Relaxed structures from a DFT study of SiH2(NEt2)2 adsorbed on amorphous SiO2 with 4.1 OH per nm²

They can include metastable forms and reference structures, such as a clean host or a free molecule. Learned potentials proposed many of the starting structures, and made any amorphous part.

A slab (C8H34N2O60Si30), relaxed in r2SCAN+rVV10 with the first 34 atoms held:
134
Lattice="12.0481 0 0 -0.1842 12.0409 0 0 0 35" pbc="T T F"
H 6.495 8.504 5
H 1.397 2.37 5.221
H 5.891 4.253 5.189
H 11.44 11.547 5.236
O 0.269 11.591 5.618
O 0.771 2.226 5.933
O 8.161 3.645 6.092
H 10.633 4.226 6.212
Si 6.606 3.958 6.436
Si 6.571 8.685 6.449
Si 0.771 0.764 6.654
O 7.192 10.182 6.744
H 2.94 4.14 6.884
Si 9.444 3.98 7.027
O 5.941 2.668 7.147
O 7.549 7.546 7.092
O 5.076 8.57 7.086
O 2.237 0.405 7.21
O 6.488 5.182 7.481
O 9.145 0.083 7.704
O 11.695 0.874 7.784
O 9.067 5.368 7.81
O 3.884 10.753 7.875
O 9.703 2.679 7.951
Si 7.654 6.183 7.968
Si 7.948 10.878 8
Si 3.326 0.06 8.346
Si 10.2 1.178 8.301
Si 4.285 9.267 8.312
O 8.806 9.659 8.647
O 2.967 8.441 8.835
O 6.863 11.426 9.101
O 5.329 9.28 9.562
O 2.308 11.819 9.685
Si 3.011 4.3 8.327
O 3.018 5.896 8.458
O 4.472 1.163 8.662
Si 5.364 2.517 8.669
O 4.374 3.743 8.99
O 1.79 3.615 9.144
O 7.326 6.415 9.539
Si 2.849 7.021 9.573
O 6.526 2.639 9.81
O 10.355 1.093 9.902
Si 9.197 9.478 10.216
O 1.405 6.784 10.277
O 10.684 10.001 10.495
O 11.721 3.276 10.557
O 4.13 7.032 10.582
Si 1.287 3.317 10.656
O 9.005 7.962 10.71
Si 7.109 11.494 10.707
O 9.049 3.18 10.783
Si 10.452 2.351 10.928
Si 4.963 8.401 10.91
O 7.968 0.868 11.009
Si 7.612 2.438 11.003
Si 7.661 7.087 10.965
Si 2.008 0.289 11.133
O 8.177 10.362 11.104
O 1.951 1.922 11.183
O 0.334 11.795 11.366
O 6.408 7.997 11.488
O 1.682 4.572 11.643
Si 1.173 6.124 11.746
O 5.872 11.347 11.743
Si 11.434 10.577 11.804
O 3.978 9.265 11.851
O 7.948 6.071 12.184
O 0.259 9.319 12.33
O 2.76 11.631 12.266
O 10.732 1.814 12.417
O 11.711 6.148 12.359
O 7.137 2.75 12.52
H 4.053 4.846 12.66
O 1.966 7.176 12.713
Si 3.373 10.286 12.949
O 10.4 11.212 12.891
H 5.748 4.949 13.136
Si 1.177 8.464 13.357
Si 5.949 11.309 13.396
Si 10.319 0.681 13.505
C 4.723 5.055 13.496
H 2.618 2.07 13.66
Si 8.235 6.514 13.738
H 8.025 10.524 13.673
O 8.731 0.868 13.752
H 4.582 6.094 13.8
Si 11.185 6.635 13.84
O 9.701 7.24 13.752
Si 7.422 1.84 13.866
O 2.292 9.502 13.881
O 7.116 10.29 13.896
O 4.563 10.703 13.941
O 6.217 0.761 13.978
H 7.048 8.409 14.133
H 4.681 3.064 14.304
H 0.713 3.491 14.345
O 7.109 7.466 14.361
O 0.149 7.786 14.416
C 4.473 4.083 14.64
Si 2.014 2.862 14.746
H 11.733 4.641 14.748
O 8.338 5.177 14.663
O 11.074 0.87 14.894
H 9.253 5.003 14.949
O 11.089 5.36 14.851
H 7.631 3.709 15.033
H 2.543 6.142 14.999
H 12.025 1.098 15.066
N 3.098 4.108 15.146
H 2.87 0.301 15.209
O 7.439 2.758 15.168
H 5.171 4.272 15.461
C 2.656 5.359 15.761
N 1.469 1.674 15.897
H 0.643 11.059 15.989
C 2.37 0.533 16.153
H 1.658 5.196 16.184
H 4.542 6.192 16.448
H 0.097 2.989 16.745
H 2.158 10.503 16.712
C 1.459 11.338 16.659
H 3.164 0.812 16.856
C 3.581 5.874 16.855
C 0.721 2.151 17.075
H 3.128 6.739 17.342
H 0.022 1.372 17.391
H 3.769 5.109 17.61
H 1.042 11.489 17.655
H 2.317 3.337 17.939
C 1.589 2.585 18.247
H 2.136 1.744 18.676
H 0.965 3.009 19.036

A slab (C8H34N2O60Si30), relaxed in r2SCAN+rVV10 with the first 34 atoms held:
134
Lattice="12.0481 0 0 -0.1842 12.0409 0 0 0 35" pbc="T T F"
H 6.495 8.504 5
H 1.397 2.37 5.221
H 5.891 4.253 5.189
H 11.44 11.547 5.236
O 0.269 11.591 5.618
O 0.771 2.226 5.933
O 8.161 3.645 6.092
H 10.633 4.226 6.212
Si 6.606 3.958 6.436
Si 6.571 8.685 6.449
Si 0.771 0.764 6.654
O 7.192 10.182 6.744
H 2.94 4.14 6.884
Si 9.444 3.98 7.027
O 5.941 2.668 7.147
O 7.549 7.546 7.092
O 5.076 8.57 7.086
O 2.237 0.405 7.21
O 6.488 5.182 7.481
O 9.145 0.083 7.704
O 11.695 0.874 7.784
O 9.067 5.368 7.81
O 3.884 10.753 7.875
O 9.703 2.679 7.951
Si 7.654 6.183 7.968
Si 7.948 10.878 8
Si 3.326 0.06 8.346
Si 10.2 1.178 8.301
Si 4.285 9.267 8.312
O 8.806 9.659 8.647
O 2.967 8.441 8.835
O 6.863 11.426 9.101
O 5.329 9.28 9.562
O 2.308 11.819 9.685
Si 3.008 4.295 8.334
O 3.001 5.891 8.469
O 4.472 1.164 8.663
Si 5.367 2.517 8.669
O 4.379 3.745 8.988
O 1.8 3.599 9.167
O 7.324 6.422 9.536
Si 2.844 7.023 9.579
O 6.538 2.634 9.801
O 10.36 1.095 9.902
Si 9.208 9.471 10.208
O 1.403 6.795 10.294
O 10.703 9.992 10.452
O 11.738 3.265 10.596
O 4.132 7.03 10.58
Si 1.305 3.32 10.688
O 9.009 7.96 10.713
Si 7.119 11.488 10.703
O 9.058 3.17 10.802
Si 10.462 2.34 10.945
Si 4.967 8.399 10.909
O 7.969 0.863 11.017
Si 7.615 2.435 11.004
Si 7.665 7.081 10.966
Si 2.023 0.296 11.139
O 8.194 10.361 11.099
O 1.977 1.929 11.229
O 0.344 11.806 11.371
O 6.412 7.991 11.493
O 1.704 4.589 11.654
O 5.884 11.318 11.736
Si 1.183 6.138 11.768
O 3.976 9.263 11.844
Si 11.441 10.574 11.764
O 7.956 6.041 12.162
O 0.281 9.329 12.289
O 2.789 11.645 12.262
O 10.731 1.776 12.428
O 11.737 6.159 12.409
O 7.112 2.749 12.51
O 1.984 7.202 12.72
O 10.358 11.177 12.824
Si 3.39 10.294 12.943
Si 1.191 8.497 13.341
Si 5.972 11.274 13.387
Si 10.279 0.628 13.478
H 8.03 10.398 13.542
Si 8.285 6.429 13.719
O 9.714 7.218 13.733
O 8.716 0.901 13.764
Si 7.382 1.843 13.859
Si 11.219 6.67 13.891
O 2.293 9.54 13.877
O 7.138 10.252 13.88
O 4.588 10.672 13.94
O 6.211 0.73 13.959
H 0.756 2.981 14.168
H 2.313 4.744 14.16
H 7.024 8.25 14.169
O 7.126 7.313 14.394
O 0.159 7.866 14.418
O 8.471 5.061 14.584
H 3.028 1.696 14.676
H 4.623 5.353 14.819
O 11.034 0.702 14.887
H 12.002 0.7 15.025
H 9.368 4.958 14.952
O 11.187 5.479 14.981
H 7.627 3.677 15.051
H 2.849 0.029 15.174
O 7.311 2.758 15.165
C 2.523 5.083 15.178
H 2.358 6.164 15.186
H 4.22 3.737 15.405
H -0.01 5.179 15.414
C 2.834 1.058 15.546
C 3.981 4.797 15.505
Si 0.805 2.917 15.648
N 1.487 1.377 16.046
H 4.914 1.154 16.104
N 1.521 4.452 16.055
H 11.552 2.94 16.347
H 0.27 10.877 16.29
H 4.244 5.111 16.517
C 3.937 1.234 16.58
H 1.932 10.814 16.891
H 3.872 2.213 17.061
C 0.93 11.191 17.102
C 1.095 0.663 17.27
H 0.592 6.72 17.27
H 2.354 6.856 17.325
H 3.88 0.472 17.359
H 0.083 0.986 17.524
C 1.609 4.815 17.477
C 1.497 6.312 17.725
H 2.54 4.436 17.917
H 0.791 4.3 17.991
H 0.582 10.713 18.019
H 1.742 0.946 18.11
H 1.458 6.506 18.798

A slab (C8H34N2O60Si30), relaxed in r2SCAN+rVV10 with the first 34 atoms held:
134
Lattice="12.0481 0 0 -0.1842 12.0409 0 0 0 35" pbc="T T F"
H 6.495 8.504 5
H 1.397 2.37 5.221
H 5.891 4.253 5.189
H 11.44 11.547 5.236
O 0.269 11.591 5.618
O 0.771 2.226 5.933
O 8.161 3.645 6.092
H 10.633 4.226 6.212
Si 6.606 3.958 6.436
Si 6.571 8.685 6.449
Si 0.771 0.764 6.654
O 7.192 10.182 6.744
H 2.94 4.14 6.884
Si 9.444 3.98 7.027
O 5.941 2.668 7.147
O 7.549 7.546 7.092
O 5.076 8.57 7.086
O 2.237 0.405 7.21
O 6.488 5.182 7.481
O 9.145 0.083 7.704
O 11.695 0.874 7.784
O 9.067 5.368 7.81
O 3.884 10.753 7.875
O 9.703 2.679 7.951
Si 7.654 6.183 7.968
Si 7.948 10.878 8
Si 3.326 0.06 8.346
Si 10.2 1.178 8.301
Si 4.285 9.267 8.312
O 8.806 9.659 8.647
O 2.967 8.441 8.835
O 6.863 11.426 9.101
O 5.329 9.28 9.562
O 2.308 11.819 9.685
Si 3.013 4.296 8.332
O 3.014 5.892 8.464
O 4.473 1.163 8.661
Si 5.367 2.515 8.668
O 4.383 3.745 8.988
O 1.805 3.602 9.164
O 7.321 6.419 9.536
Si 2.848 7.022 9.576
O 6.536 2.625 9.802
O 10.357 1.097 9.902
Si 9.204 9.468 10.209
O 1.405 6.789 10.283
O 10.698 9.985 10.461
O 11.736 3.274 10.575
O 4.132 7.033 10.582
Si 1.304 3.32 10.682
O 9.005 7.957 10.713
Si 7.115 11.489 10.704
O 9.052 3.176 10.79
Si 10.461 2.353 10.93
Si 4.966 8.401 10.911
O 7.972 0.861 11.028
Si 7.615 2.434 11.003
Si 7.661 7.078 10.966
Si 2.015 0.292 11.14
O 8.187 10.358 11.099
O 1.966 1.925 11.221
O 0.335 11.8 11.362
O 6.41 7.991 11.494
O 1.7 4.585 11.654
O 5.878 11.327 11.735
Si 1.177 6.133 11.755
Si 11.438 10.571 11.771
O 3.983 9.267 11.852
O 7.949 6.038 12.163
O 0.27 9.328 12.309
O 2.774 11.636 12.266
O 10.73 1.8 12.417
O 11.723 6.162 12.375
O 7.117 2.753 12.51
O 1.975 7.19 12.714
O 10.344 11.184 12.819
Si 3.381 10.291 12.951
Si 1.184 8.481 13.347
Si 5.967 11.277 13.386
Si 10.296 0.637 13.455
H 8.014 10.368 13.492
Si 8.281 6.428 13.719
O 9.714 7.205 13.732
O 8.748 0.943 13.795
Si 7.39 1.854 13.861
Si 11.216 6.638 13.872
O 2.296 9.515 13.879
O 7.133 10.25 13.869
O 4.579 10.688 13.944
O 6.234 0.729 13.968
H 1.408 3.049 14.22
H 7.019 8.248 14.165
O 7.124 7.313 14.397
O 0.154 7.831 14.416
H 2.613 5.112 14.482
O 8.469 5.063 14.592
O 11.219 0.623 14.776
H 9.378 4.96 14.932
O 11.196 5.41 14.92
H 7.628 3.696 15.044
H 3.859 2.41 15.222
O 7.314 2.775 15.165
H 3.713 0.675 15.317
H 11.239 1.401 15.345
H 0.009 5.15 15.393
C 2.534 5.462 15.515
H 2.205 6.504 15.463
H 4.622 5.968 15.591
Si 1.278 2.989 15.697
H 1.036 11.317 15.817
C 3.621 1.591 15.911
H 11.935 2.712 16.17
N 1.471 4.666 16.161
C 3.901 5.398 16.18
H 4.265 4.372 16.257
N 2.24 1.766 16.369
H 2.627 11.055 16.546
H 5.647 1.573 16.642
C 1.605 11.382 16.746
C 4.635 1.571 17.044
H 3.887 5.828 17.183
C 1.742 0.758 17.301
H 0.032 6.723 17.277
H 0.709 1.016 17.55
H 1.17 10.684 17.464
C 1.259 4.963 17.59
H 1.726 7.09 17.61
H 4.517 0.683 17.667
H 4.519 2.449 17.684
H 0.44 4.322 17.933
C 0.904 6.417 17.857
H 2.304 0.808 18.242
H 2.14 4.677 18.177
H 0.675 6.55 18.915

A slab (C8H34N2O60Si30), relaxed in r2SCAN+rVV10 with the first 34 atoms held:
134
Lattice="12.0481 0 0 -0.1842 12.0409 0 0 0 35" pbc="T T F"
H 6.495 8.504 5
H 1.397 2.37 5.221
H 5.891 4.253 5.189
H 11.44 11.547 5.236
O 0.269 11.591 5.618
O 0.771 2.226 5.933
O 8.161 3.645 6.092
H 10.633 4.226 6.212
Si 6.606 3.958 6.436
Si 6.571 8.685 6.449
Si 0.771 0.764 6.654
O 7.192 10.182 6.744
H 2.94 4.14 6.884
Si 9.444 3.98 7.027
O 5.941 2.668 7.147
O 7.549 7.546 7.092
O 5.076 8.57 7.086
O 2.237 0.405 7.21
O 6.488 5.182 7.481
O 9.145 0.083 7.704
O 11.695 0.874 7.784
O 9.067 5.368 7.81
O 3.884 10.753 7.875
O 9.703 2.679 7.951
Si 7.654 6.183 7.968
Si 7.948 10.878 8
Si 3.326 0.06 8.346
Si 10.2 1.178 8.301
Si 4.285 9.267 8.312
O 8.806 9.659 8.647
O 2.967 8.441 8.835
O 6.863 11.426 9.101
O 5.329 9.28 9.562
O 2.308 11.819 9.685
Si 3.012 4.297 8.329
O 3.007 5.893 8.463
O 4.472 1.164 8.661
Si 5.365 2.516 8.67
O 4.38 3.746 8.99
O 1.797 3.597 9.145
O 7.324 6.414 9.538
Si 2.846 7.022 9.575
O 6.528 2.627 9.813
O 10.355 1.092 9.903
Si 9.203 9.471 10.212
O 1.407 6.787 10.292
O 10.695 9.986 10.482
O 11.73 3.27 10.559
O 4.134 7.034 10.574
Si 1.297 3.311 10.661
O 9.007 7.958 10.708
Si 7.114 11.489 10.705
O 9.051 3.177 10.779
Si 10.457 2.352 10.924
Si 4.965 8.402 10.911
O 7.974 0.861 11.027
Si 7.617 2.432 11.005
Si 7.661 7.084 10.964
Si 2.014 0.283 11.14
O 8.184 10.358 11.1
O 1.961 1.916 11.191
O 0.339 11.784 11.375
O 6.411 7.997 11.487
O 1.692 4.568 11.637
O 5.875 11.338 11.737
Si 1.182 6.116 11.759
Si 11.439 10.561 11.796
O 3.984 9.262 11.858
O 7.949 6.063 12.179
O 0.253 9.307 12.341
O 2.776 11.629 12.264
O 10.727 1.813 12.417
O 11.722 6.133 12.376
O 7.146 2.752 12.522
H 5.525 4.823 12.586
H 3.95 5.609 12.73
O 1.972 7.172 12.724
O 10.361 11.191 12.852
Si 3.379 10.285 12.956
H 3.89 3.109 13.146
C 4.725 5.083 13.282
Si 1.184 8.459 13.366
Si 5.961 11.295 13.388
Si 10.32 0.652 13.47
H 8.032 10.452 13.563
Si 8.243 6.502 13.732
O 9.709 7.224 13.745
O 8.764 0.92 13.806
H 1.966 1.943 13.828
Si 7.418 1.851 13.875
C 4.186 3.818 13.925
Si 11.196 6.629 13.854
O 2.296 9.502 13.881
O 7.136 10.277 13.874
O 4.576 10.699 13.944
O 6.241 0.745 13.972
H 5.14 5.775 14.018
H 7.052 8.395 14.131
O 7.121 7.455 14.361
O 0.159 7.78 14.427
H 4.988 3.338 14.499
O 8.344 5.162 14.654
O 11.262 0.674 14.779
N 3.012 4.047 14.778
O 11.081 5.373 14.883
Si 1.902 2.776 15.047
H 7.598 3.72 15.04
H 11.802 4.73 14.967
H 9.254 5.003 14.961
O 7.393 2.772 15.178
H 0.527 3.363 15.216
H 11.393 1.482 15.28
H 3.276 6.052 15.348
H 3.644 0.877 15.544
C 3.174 5.065 15.816
H 1.689 11.166 16.04
H 5.303 4.89 16.233
N 2.013 1.802 16.443
H 2.244 5.1 16.397
C 3.111 0.836 16.502
H 3.304 10.759 16.641
C 4.348 4.82 16.757
C 2.465 11.449 16.753
H 4.284 3.826 17.206
H 3.85 1.13 17.259
H 0.356 2.61 17.386
C 1.161 1.904 17.617
H 4.355 5.564 17.556
H 0.675 0.94 17.813
H 2.063 11.325 17.761
H 2.34 3.352 18.717
C 1.883 2.373 18.875
H 2.67 1.676 19.167
H 1.182 2.449 19.708
